Relaxed structures from a DFT study of these cases:
- an O vacancy with 2 N in place of 2 O beside it near the interface of amorphous Al2O3 on amorphous InGaZnO4
- an O vacancy near the interface of amorphous Al2O3 on amorphous InGaZnO4

They can include metastable forms and reference structures, such as a clean host or a free molecule. Learned potentials proposed many of the starting structures, and made any amorphous part.

A periodic cell (Al52Ga20In20N2O155Zn20, charge +3, net moment 1 μB), relaxed in r2SCAN:
269
Lattice="11 0 0 0 11 0 0 0 25.6374" pbc="T T T"
Ga 8.501 3.587 0.014
In 2.364 3.513 0.103
O 9.78 4.939 0.174
O 0.384 10.028 0.19
O 7.525 9.303 0.348
N 5.502 6.869 0.505
Zn 6.982 0.15 0.716
Zn 3.608 0.596 0.68
Ga 6.071 5.117 1.031
In 3.637 7.801 1.016
O 5.748 3.232 1.122
In 0.219 6.156 1.143
O 1.515 7.84 1.13
In 9.46 9.111 1.058
O 3.107 2.26 1.621
Zn 10.819 3.057 1.564
O 3.395 9.891 1.595
O 0.32 1.106 1.661
O 8.901 2.849 1.657
Zn 1.489 9.83 1.818
O 0.934 4.471 2.226
O 5.841 0.323 2.355
O 8.794 10.64 2.402
O 9.688 7.456 2.515
Ga 5.847 2.156 2.571
N 6.552 5.554 2.856
Ga 10.354 0.401 3.035
O 4.431 7.7 3.026
Zn 8.462 6.104 3.32
Ga 2.858 2.12 3.424
O 0.381 9.794 3.435
In 4.312 9.968 3.511
Zn 8.837 2.999 3.566
O 1.143 6.776 3.614
O 7.182 2.127 3.829
O 4.628 2.744 3.866
Ga 10.819 8.014 3.929
O 2.873 0.411 4.047
Zn 5.102 4.763 4.026
Ga 1.371 4.921 3.966
In 7.415 10.974 4.146
Zn 2.954 7.157 4.214
O 9.383 4.663 4.301
O 10.108 1.553 4.445
O 1.699 3.064 4.441
O 3.276 5.233 4.484
In 6.033 7.42 4.471
O 6.037 9.463 4.505
O 2.995 8.888 5.037
Zn 1.609 10.246 4.99
O 7.921 6.931 5.14
Ga 5.688 2.452 5.518
O 8.81 10.118 5.468
O 6.224 4.246 5.571
Zn 0.138 3.053 5.685
O 10.671 8.137 5.719
O 6.562 0.922 5.925
O 0.9 5.01 5.862
In 8.376 4.95 6.099
O 4.977 6.848 6.172
In 9.765 0.664 6.442
In 2.807 4.102 6.354
O 4.099 2.363 6.567
In 8.742 8.313 6.661
O 0.839 10.829 6.679
Zn 0.319 6.597 6.756
O 9.613 2.799 6.928
In 3.809 8.359 6.933
Zn 2.667 1.007 7.114
O 1.441 2.644 7.228
O 4.097 10.451 7.278
Zn 5.644 5.442 7.42
O 9.464 6.325 7.447
O 1.74 7.782 7.582
In 6.331 10.854 7.647
O 7.052 8.857 7.796
O 7.399 4.498 7.878
Ga 0.812 9.393 7.88
O 3.982 4.544 8.024
O 8.433 0.487 8.083
In 8.046 2.59 8.514
O 6.04 1.918 8.63
Ga 4.379 2.757 8.556
O 10.101 9.084 8.563
In 0.226 3.131 8.866
O 4.165 8.386 9.037
O 3.289 1.226 9.099
Zn 8.538 5.558 9.089
Ga 3.848 10.286 9.189
O 5.912 6.18 9.282
O 1.926 9.835 9.342
O 10.932 1.143 9.442
Zn 2.27 7.702 9.578
O 9.4 3.816 9.688
In 6.287 8.211 9.656
O 5.673 10.431 9.763
In 9.348 10.945 9.917
Zn 1.611 0.588 10.114
O 1.625 3.95 10.145
Ga 10.004 7.939 10.104
O 8.332 7.125 10.229
O 0.522 6.983 10.337
O 4.506 3.46 10.386
Ga 4.714 5.316 10.351
Zn 6.06 1.266 10.538
O 8.019 1.474 10.546
O 3.217 6.453 10.745
Ga 2.884 3.037 11.25
O 9.799 9.423 11.254
In 1.376 5.499 11.609
O 2.215 1.402 11.704
In 9.017 2.839 11.726
O 3.376 9.364 11.833
O 5.905 8.522 11.933
O 5.452 5.951 12.018
Zn 7.534 6.327 11.97
Ga 4.253 7.546 11.968
O 5.184 1.242 12.222
O 10.878 3.427 12.361
O 8.148 4.593 12.412
Zn 4.967 10.351 12.421
O 2.841 4.271 12.589
O 10.19 1.167 12.734
Ga 9.803 8.933 13.041
Ga 1.029 1.224 13.078
O 8.302 7.783 13.18
O 0.539 8.212 13.339
Ga 2.275 9.078 13.316
Zn 4.394 4.926 13.444
O 0.423 5.534 13.492
O 3.252 7.308 13.466
Ga 5.925 2.034 13.669
O 7.793 2.17 13.655
Ga 6.696 8.459 13.759
O 1.498 10.686 13.926
O 5.896 3.837 14.008
Al 7.752 4.074 14.057
O 6.235 10.207 14.054
Al 0.063 3.93 14.15
O 1.055 2.479 14.35
O 9.52 9.976 14.509
Al 0.6 6.897 14.554
In 9.306 1.109 14.796
O 9.41 3.717 14.861
O 7.487 5.581 15.036
O 3.105 9.193 15.085
O 5.76 7.609 15.206
O 4.151 5.687 15.346
Al 3.631 7.476 15.3
O 5.341 1.462 15.363
O 10.189 7.213 15.532
O 1.949 6.705 15.623
Al 1.946 10.39 15.68
Al 6.184 10.933 15.666
O 3.084 3.385 15.845
Al 5.851 5.695 15.834
O 0.66 4.258 16.003
Al 9.841 8.97 15.951
Al 1.428 2.495 16.102
Al 2.464 5.027 16.066
Al 8.644 6.487 16.07
O 7.836 0.303 16.205
O 2.245 0.964 16.311
O 8.218 8.268 16.337
Al 4.612 2.755 16.416
O 0.44 9.641 16.389
O 10.551 1.861 16.469
Al 9.809 3.54 16.694
O 5.762 4.1 16.786
O 5.532 9.746 16.788
Al 6.544 8.235 16.912
O 8.089 2.777 17.235
O 8.948 5.125 17.196
O 3.938 7.638 17.252
O 6.701 6.401 17.354
Al 7.305 4.29 17.624
O 2.707 10.118 17.68
Al 7.918 1.122 17.778
O 2.497 5.203 17.832
Al 4.181 9.281 17.819
O 4.283 1.89 17.904
Al 2.622 1.014 18.142
O 1.544 2.572 18.065
Al 0.959 9.555 18.11
Al 2.741 6.856 18.33
O 10.326 3.495 18.521
O 1.381 7.915 18.573
O 6.497 0.517 18.651
Al 10.904 1.781 18.685
Al 1.186 4.287 18.685
O 6.78 8.499 18.696
O 10.222 9.076 18.659
O 9.34 0.805 18.77
O 0.889 0.201 18.855
O 0.142 5.714 18.962
Al 7.24 6.795 19.128
Al 9.48 5.025 19.249
O 7.496 4.677 19.338
O 8.963 6.799 19.348
Al 10.713 7.416 19.321
Al 5.084 1.468 19.433
O 4.575 9.312 19.604
Al 9.5 10.305 19.688
Al 6.408 9.949 19.768
O 3.344 0.829 19.884
O 3.52 6.71 19.906
O 5.996 6.371 20.324
O 5.9 2.778 20.417
O 1.94 4.226 20.361
O 0.483 1.929 20.498
O 8.004 10.159 20.518
Al 1.007 0.203 20.745
Al 6.151 4.601 20.722
Al 4.887 7.747 20.683
O 5.559 0.291 20.874
O 2.072 9.725 20.866
O 9.778 4.685 21.012
Al 3 5.477 21.043
O 0.107 7.438 21.049
Al 3.768 10.404 20.95
O 10.457 10.407 21.119
Al 1.333 3.023 21.54
O 6.238 8.735 21.461
Al 6.525 1.591 21.71
O 4.443 4.625 21.665
Al 1.671 8.147 21.771
Al 0.151 5.733 21.858
O 8.217 2.102 21.992
O 3.694 8.23 21.972
O 1.924 6.319 22.136
Al 7.638 9.555 22.127
Al 8.774 3.827 22.159
O 7.213 4.741 22.233
O 2.776 2.439 22.478
O 1.058 0.435 22.577
O 0.586 4.059 22.704
O 3.906 10.882 22.793
Al 4.214 3.362 22.873
Al 10.638 10.221 22.877
O 7.065 0.054 23.048
O 9.094 9.03 23.008
O 5.656 2.34 23.099
Al 2.534 0.863 23.296
O 10.161 5.976 23.323
O 0.775 8.839 23.273
Al 4.206 7.907 23.594
Al 8.591 1.503 23.684
Al 6.733 5.679 23.654
O 5.191 6.467 23.732
Al 5.405 10.781 23.748
O 9.25 3.341 23.847
Al 9.432 7.462 23.821
O 9.977 0.474 24.141
O 7.725 7.063 24.211
Al 10.867 4.416 24.331
O 5.435 9.08 24.26
O 4.163 3.511 24.652
O 2.887 8.179 24.701
O 2.184 0.867 24.995
Al 5.768 2.568 24.979
O 6.891 4.506 25.034
Al 1.107 8.486 25.002
O 7.546 1.856 25.137
Al 6.594 8.077 25.147
O 5.24 0.772 25.231
O 1.344 5.224 25.179
O 0.397 2.737 25.269
O 10.353 7.755 25.324
Al 0.39 0.879 25.422

A periodic cell (Al52Ga20In20N2O155Zn20, charge +4), relaxed in r2SCAN:
269
Lattice="11 0 0 0 11 0 0 0 25.6374" pbc="T T T"
Ga 8.408 3.668 0.207
O 0.15 9.941 0.214
In 2.571 3.966 0.513
O 7.309 9.064 0.451
Zn 3.441 0.564 0.695
Zn 6.431 10.7 0.826
N 3.965 5.569 1.002
O 9.014 5.249 1.058
In 10.95 6.114 1.129
In 3.355 7.6 1.15
O 1.271 7.781 1.128
In 9.319 8.988 1.089
O 5.787 3.073 1.226
Ga 5.72 4.971 1.2
O 9.147 2.656 1.6
O 3.272 9.833 1.641
O 0.38 0.912 1.744
O 3.034 2.22 1.672
Zn 0.059 2.859 1.672
Zn 1.369 9.814 1.823
O 0.973 4.479 2.159
O 5.673 0.191 2.496
O 8.731 10.497 2.477
O 9.63 7.44 2.565
Ga 5.815 2.016 2.664
N 6.38 5.573 2.895
Zn 8.41 5.775 2.876
O 4.348 7.71 3.025
Ga 10.291 0.261 3.089
Ga 2.834 2.015 3.484
Zn 8.869 2.84 3.504
O 0.344 9.699 3.503
In 4.211 9.86 3.582
O 1.135 6.719 3.683
O 7.217 1.981 3.819
O 4.607 2.647 3.943
Ga 1.362 4.874 3.967
Ga 10.76 7.922 3.971
Zn 5.071 4.673 4.078
O 2.847 0.355 4.21
O 9.279 4.564 4.2
In 7.372 10.845 4.218
Zn 2.965 7.073 4.305
O 1.59 3.007 4.351
In 6.08 7.309 4.364
O 10.087 1.444 4.484
O 3.241 5.139 4.566
O 5.982 9.35 4.563
Zn 1.54 10.132 5.043
O 2.948 8.802 5.131
O 7.919 6.892 5.198
O 8.782 10.052 5.549
Ga 5.634 2.367 5.598
O 6.18 4.161 5.646
Zn 0.132 2.939 5.677
O 10.668 8.094 5.775
O 0.845 4.926 5.88
O 6.521 0.847 5.965
In 8.381 4.975 6.011
O 4.985 6.773 6.135
In 2.766 4.084 6.435
In 9.76 0.577 6.515
O 4.06 2.33 6.636
In 8.705 8.241 6.69
O 0.826 10.761 6.746
Zn 0.326 6.542 6.772
O 9.662 2.696 6.992
In 3.866 8.29 6.967
Zn 2.663 0.912 7.122
O 1.45 2.565 7.212
Zn 5.671 5.374 7.374
O 4.107 10.375 7.353
O 9.477 6.261 7.464
O 1.746 7.699 7.631
In 6.322 10.798 7.708
O 7.439 4.472 7.826
O 7.027 8.802 7.85
Ga 0.793 9.304 7.914
O 3.998 4.521 8.087
O 8.405 0.435 8.154
In 8.047 2.553 8.533
O 6.036 1.887 8.646
Ga 4.354 2.686 8.588
O 10.081 9.034 8.604
In 0.198 3.075 8.826
O 3.27 1.157 9.127
Zn 8.549 5.518 9.072
O 4.16 8.306 9.099
O 5.901 6.111 9.245
Ga 3.828 10.214 9.265
O 1.907 9.758 9.383
O 10.898 1.119 9.498
Zn 2.228 7.624 9.605
O 9.39 3.799 9.683
In 6.295 8.153 9.695
O 5.654 10.389 9.836
In 9.315 10.935 10.01
Zn 1.586 0.531 10.11
O 1.635 3.911 10.065
Ga 9.967 7.919 10.146
Ga 4.62 5.262 10.248
O 8.304 7.065 10.246
O 4.49 3.4 10.402
O 0.473 6.943 10.372
Zn 6.064 1.267 10.557
O 8.014 1.506 10.596
O 3.162 6.388 10.762
Ga 2.845 3.007 11.215
O 9.736 9.38 11.31
In 1.176 5.374 11.615
O 2.134 1.409 11.691
In 9.13 2.813 11.765
O 3.406 9.351 11.794
Ga 4.225 7.503 11.944
O 5.416 5.878 11.956
Zn 7.524 6.31 11.987
O 5.917 8.433 11.958
O 5.19 1.216 12.238
O 10.861 3.752 12.296
O 8.128 4.571 12.416
Zn 5.013 10.313 12.396
O 2.824 4.257 12.56
O 10.109 1.072 12.753
Ga 0.929 1.236 13.047
Ga 9.804 8.951 13.121
O 8.317 7.748 13.234
Ga 2.303 9.113 13.29
Zn 4.37 4.923 13.408
O 0.558 8.286 13.395
O 3.28 7.344 13.484
O 0.599 5.64 13.645
Ga 5.933 2.039 13.659
O 7.793 2.207 13.735
Ga 6.714 8.442 13.792
O 1.546 10.741 13.883
O 5.882 3.858 13.973
Al 0.057 4.038 14.113
Al 7.757 4.083 14.083
O 6.255 10.194 14.051
O 1.006 2.541 14.292
O 9.497 9.934 14.627
Al 0.662 7.02 14.653
In 9.293 1.052 14.783
O 9.425 3.84 14.858
O 7.466 5.596 15.056
O 3.158 9.249 15.066
O 5.744 7.622 15.235
O 5.325 1.473 15.348
O 4.142 5.706 15.319
Al 3.672 7.526 15.308
O 10.233 7.251 15.634
Al 1.98 10.445 15.614
O 2.002 6.803 15.732
Al 6.176 10.943 15.655
O 3.078 3.419 15.809
Al 5.829 5.721 15.845
O 0.675 4.285 16.041
Al 8.671 6.501 16.043
Al 1.424 2.537 16.056
Al 2.465 5.072 16.062
Al 9.851 8.985 16.12
O 7.811 0.34 16.214
O 2.257 1.007 16.281
O 0.52 9.661 16.339
O 10.541 1.895 16.42
Al 4.602 2.779 16.387
O 8.192 8.242 16.366
Al 9.813 3.586 16.67
O 5.755 4.111 16.754
O 5.553 9.773 16.809
Al 6.523 8.228 16.939
O 8.083 2.843 17.249
O 8.945 5.172 17.22
O 3.981 7.678 17.294
O 6.638 6.392 17.4
Al 7.275 4.359 17.629
O 2.76 10.182 17.696
Al 7.898 1.184 17.762
O 2.524 5.225 17.839
O 4.295 1.955 17.903
Al 4.213 9.321 17.852
O 1.548 2.579 18.042
Al 1.024 9.584 18.041
Al 2.65 1.063 18.11
Al 2.761 6.882 18.334
O 10.344 3.523 18.489
O 10.18 9.087 18.457
Al 10.907 1.795 18.644
O 1.388 7.952 18.566
O 6.485 0.592 18.663
O 9.34 0.827 18.717
Al 1.206 4.295 18.654
O 6.744 8.514 18.728
O 0.876 0.188 18.823
O 0.161 5.73 18.991
Al 9.463 5.04 19.215
Al 7.217 6.805 19.158
Al 10.708 7.447 19.242
O 8.965 6.841 19.329
Al 5.096 1.561 19.448
O 7.46 4.759 19.356
Al 9.504 10.3 19.586
O 4.569 9.378 19.656
Al 6.395 10.01 19.76
O 3.347 0.92 19.874
O 3.507 6.741 19.943
O 1.99 4.211 20.338
O 0.473 1.909 20.437
O 5.992 6.433 20.416
O 5.901 2.881 20.473
O 8.014 10.203 20.454
Al 0.985 0.176 20.695
Al 4.869 7.804 20.747
Al 6.181 4.681 20.819
O 5.596 0.393 20.901
O 9.735 4.696 20.949
O 2.117 9.74 20.883
Al 3.769 10.53 20.928
O 0.103 7.494 20.984
O 10.461 10.322 21.032
Al 2.992 5.492 21.077
Al 1.345 2.985 21.458
O 6.218 8.83 21.501
Al 6.616 1.726 21.716
O 4.416 4.68 21.838
Al 0.068 5.744 21.764
Al 1.666 8.165 21.779
O 1.806 6.296 22.104
O 3.664 8.107 22.083
Al 7.639 9.674 22.08
O 8.225 2.41 22.182
Al 8.86 4.205 22.419
O 7.131 4.861 22.401
O 0.979 0.448 22.51
O 2.7 2.423 22.52
O 0.507 3.995 22.596
O 3.836 10.916 22.743
Al 10.594 10.252 22.836
Al 4.152 3.304 22.934
O 7.17 0.203 23.009
O 9.055 9.106 22.979
O 5.514 2.131 23.124
O 9.859 5.947 23.056
Al 2.43 0.817 23.307
O 0.71 8.827 23.264
Al 5.395 0.136 23.614
Al 8.537 1.556 23.743
Al 9.399 7.484 23.684
Al 4.133 8.199 23.735
Al 6.617 5.758 23.841
O 9.954 0.537 24.118
O 9.353 3.595 24.141
O 7.721 7.124 24.097
O 5.425 9.403 24.162
Al 0.128 3.936 24.286
O 5.304 6.925 24.311
O 4.144 3.467 24.7
Al 6.557 8.22 24.77
O 2.796 8.266 24.821
O 2.081 0.51 24.965
Al 0.966 8.473 25.03
O 7.496 2.09 25.075
Al 5.736 2.559 25.102
O 6.71 4.646 25.218
O 1.036 5.155 25.179
O 10.23 7.667 25.236
O 5.198 0.78 25.311
O 0.573 2.585 25.343
Al 0.349 0.76 25.467

A periodic cell (Al52Ga20In20N2O155Zn20, charge +4), relaxed in r2SCAN:
269
Lattice="11 0 0 0 11 0 0 0 25.6374" pbc="T T T"
Ga 8.519 3.562 0.066
N 5.377 6.767 0.126
In 2.357 3.561 0.181
O 9.78 4.933 0.186
O 0.338 10.036 0.186
O 7.527 9.311 0.413
Zn 3.611 0.604 0.684
Zn 7.052 0.191 0.78
In 3.564 7.801 1.022
Ga 6.064 5.143 1.102
O 1.452 7.854 1.117
In 9.472 9.083 1.115
O 5.76 3.231 1.152
In 0.208 6.147 1.161
O 3.121 2.253 1.632
Zn 10.857 3.024 1.613
O 3.377 9.902 1.577
O 0.352 1.073 1.686
O 8.948 2.805 1.686
Zn 1.477 9.9 1.813
O 1.03 4.444 2.168
O 5.847 0.318 2.357
O 8.79 10.65 2.4
O 9.694 7.4 2.515
Ga 5.851 2.146 2.597
N 6.533 5.617 2.855
O 4.356 7.693 2.933
Ga 10.356 0.382 3.06
Zn 8.455 5.992 3.305
Ga 2.865 2.076 3.434
O 0.364 9.757 3.428
In 4.306 9.922 3.499
Zn 8.83 2.96 3.599
O 1.157 6.729 3.586
O 7.18 2.099 3.869
O 4.627 2.699 3.896
Ga 1.417 4.884 3.948
Ga 10.83 7.96 3.925
O 2.864 0.363 4.044
Zn 5.163 4.704 4.013
Zn 2.976 7.111 4.219
In 7.403 10.924 4.159
O 9.46 4.601 4.316
In 6.068 7.317 4.315
O 1.684 3.033 4.407
O 6.064 9.362 4.4
O 10.113 1.52 4.472
O 3.309 5.188 4.477
O 3.011 8.843 5.04
Zn 1.608 10.181 4.992
O 7.951 6.873 5.142
Ga 5.686 2.395 5.536
O 8.814 10.095 5.482
O 6.222 4.197 5.628
Zn 0.134 3.035 5.658
O 10.689 8.108 5.714
O 6.492 0.822 5.908
O 0.934 4.989 5.856
In 8.433 4.939 6.097
O 5.03 6.823 6.109
In 2.821 4.079 6.358
In 9.787 0.625 6.474
O 4.098 2.335 6.588
In 8.736 8.275 6.639
O 0.854 10.787 6.683
Zn 0.349 6.573 6.753
O 9.633 2.768 6.946
In 3.863 8.312 6.923
Zn 2.67 0.959 7.115
O 1.454 2.6 7.188
O 4.103 10.4 7.303
Zn 5.681 5.404 7.362
O 9.501 6.302 7.457
O 1.766 7.747 7.584
In 6.341 10.82 7.675
O 7.056 8.824 7.801
O 7.433 4.497 7.875
Ga 0.82 9.351 7.881
O 4.013 4.531 8.033
O 8.432 0.467 8.104
In 8.063 2.575 8.533
Ga 4.385 2.714 8.549
O 6.056 1.892 8.617
O 10.103 9.059 8.551
In 0.237 3.098 8.816
O 3.293 1.185 9.104
Zn 8.588 5.535 9.087
O 4.168 8.336 9.055
O 5.886 6.145 9.239
Ga 3.844 10.239 9.213
O 10.928 1.12 9.428
O 1.922 9.787 9.355
Zn 2.244 7.644 9.573
O 9.431 3.809 9.668
In 6.298 8.176 9.654
O 5.672 10.402 9.79
In 9.341 10.951 9.961
Zn 1.605 0.55 10.1
O 1.673 3.91 10.059
Ga 9.984 7.927 10.086
O 8.31 7.097 10.22
Ga 4.636 5.285 10.261
O 0.483 6.942 10.326
O 4.518 3.421 10.37
Zn 6.081 1.27 10.534
O 8.036 1.513 10.566
O 3.168 6.41 10.749
Ga 2.885 3.001 11.201
O 9.763 9.389 11.253
In 1.207 5.379 11.59
O 2.158 1.406 11.686
In 9.144 2.827 11.746
O 3.394 9.367 11.802
Ga 4.22 7.524 11.939
O 5.905 8.459 11.937
O 5.42 5.9 11.961
Zn 7.519 6.318 11.956
O 5.203 1.228 12.216
O 10.872 3.771 12.268
O 8.12 4.575 12.383
Zn 5.003 10.329 12.389
O 2.856 4.253 12.54
O 10.128 1.094 12.721
Ga 0.945 1.238 13.04
Ga 9.803 8.934 13.051
O 8.306 7.753 13.191
Ga 2.296 9.125 13.296
Zn 4.379 4.935 13.406
O 0.556 8.28 13.371
O 3.281 7.35 13.484
Ga 5.937 2.044 13.649
O 0.653 5.628 13.628
O 7.799 2.212 13.713
Ga 6.703 8.445 13.764
O 1.515 10.739 13.904
O 5.886 3.86 13.967
O 6.249 10.198 14.043
Al 0.063 4.042 14.084
Al 7.759 4.093 14.056
O 1.034 2.56 14.267
O 9.48 9.935 14.538
Al 0.674 7.011 14.626
In 9.286 1.051 14.746
O 9.429 3.871 14.827
O 7.459 5.595 15.043
O 3.117 9.239 15.081
O 5.746 7.623 15.221
O 5.335 1.473 15.34
O 4.138 5.699 15.32
Al 3.664 7.52 15.305
O 10.218 7.241 15.567
Al 1.936 10.428 15.644
Al 6.183 10.942 15.65
O 1.991 6.793 15.736
O 3.069 3.405 15.819
Al 5.828 5.71 15.841
Al 1.405 2.527 16.048
O 0.666 4.275 16.042
Al 8.671 6.486 16.029
Al 9.825 8.977 15.999
Al 2.454 5.058 16.059
O 7.83 0.31 16.206
O 2.22 0.997 16.293
O 10.529 1.897 16.336
Al 4.597 2.765 16.387
O 8.202 8.24 16.351
O 0.447 9.667 16.372
Al 9.821 3.578 16.648
O 5.754 4.099 16.76
O 5.543 9.773 16.798
Al 6.524 8.232 16.92
O 8.096 2.816 17.209
O 8.95 5.158 17.205
O 3.975 7.674 17.27
O 6.651 6.391 17.384
Al 7.293 4.324 17.609
O 2.712 10.158 17.686
Al 7.926 1.163 17.755
O 2.515 5.212 17.835
Al 4.186 9.322 17.823
O 4.273 1.91 17.885
Al 2.614 1.043 18.12
O 1.523 2.571 18.067
Al 0.965 9.577 18.084
Al 2.744 6.88 18.298
O 10.323 3.505 18.505
O 1.376 7.938 18.573
O 10.204 9.091 18.606
O 6.506 0.577 18.656
O 9.355 0.835 18.748
Al 1.208 4.293 18.673
O 6.767 8.512 18.707
Al 10.916 1.811 18.758
O 0.883 0.202 18.877
O 0.155 5.716 19.004
Al 7.233 6.805 19.126
Al 9.468 5.028 19.23
O 7.48 4.695 19.34
O 8.964 6.811 19.341
Al 10.704 7.435 19.288
Al 5.08 1.526 19.418
O 4.574 9.357 19.62
Al 6.414 9.991 19.749
Al 9.512 10.324 19.662
O 3.328 0.884 19.879
O 3.519 6.73 19.888
O 5.845 2.843 20.445
O 1.978 4.218 20.361
O 6.005 6.403 20.356
O 0.487 1.932 20.529
O 8.012 10.185 20.498
Al 6.15 4.644 20.746
Al 4.884 7.776 20.673
Al 1.031 0.191 20.751
O 5.557 0.347 20.866
O 2.136 9.719 20.91
Al 3.796 10.493 20.929
O 9.74 4.695 21
Al 2.997 5.511 21.042
O 0.082 7.462 21.032
O 10.478 10.384 21.097
O 6.217 8.782 21.474
Al 1.347 3.036 21.552
Al 6.502 1.647 21.718
O 4.44 4.728 21.785
Al 0.093 5.726 21.846
Al 1.656 8.154 21.785
O 8.192 2.147 21.995
O 3.721 8.059 22.034
O 1.848 6.319 22.098
Al 7.634 9.594 22.109
Al 8.769 3.858 22.19
O 7.189 4.783 22.284
O 2.779 2.446 22.503
O 1.068 0.423 22.574
O 0.55 4.064 22.692
O 3.917 10.873 22.791
Al 4.197 3.388 22.922
Al 10.628 10.237 22.87
O 7.073 0.089 23.044
O 9.076 9.052 22.992
O 5.642 2.364 23.129
Al 2.535 0.856 23.31
O 10.093 5.974 23.302
O 0.741 8.828 23.27
Al 8.575 1.515 23.685
Al 4.175 7.998 23.671
Al 6.779 5.65 23.756
Al 9.415 7.486 23.802
Al 5.42 10.827 23.752
O 9.239 3.345 23.867
O 9.973 0.495 24.117
O 5.14 6.465 24.241
O 7.681 7.109 24.182
Al 10.862 4.4 24.345
O 5.457 9.107 24.252
O 4.16 3.544 24.696
O 2.842 8.245 24.72
O 2.174 0.834 24.999
Al 5.755 2.571 25.027
Al 1.045 8.503 25.016
O 6.924 4.51 25.103
O 5.237 0.785 25.238
O 7.55 1.855 25.162
O 1.334 5.245 25.152
Al 6.624 8.15 25.166
O 0.406 2.74 25.288
O 10.305 7.759 25.314
Al 0.387 0.882 25.425
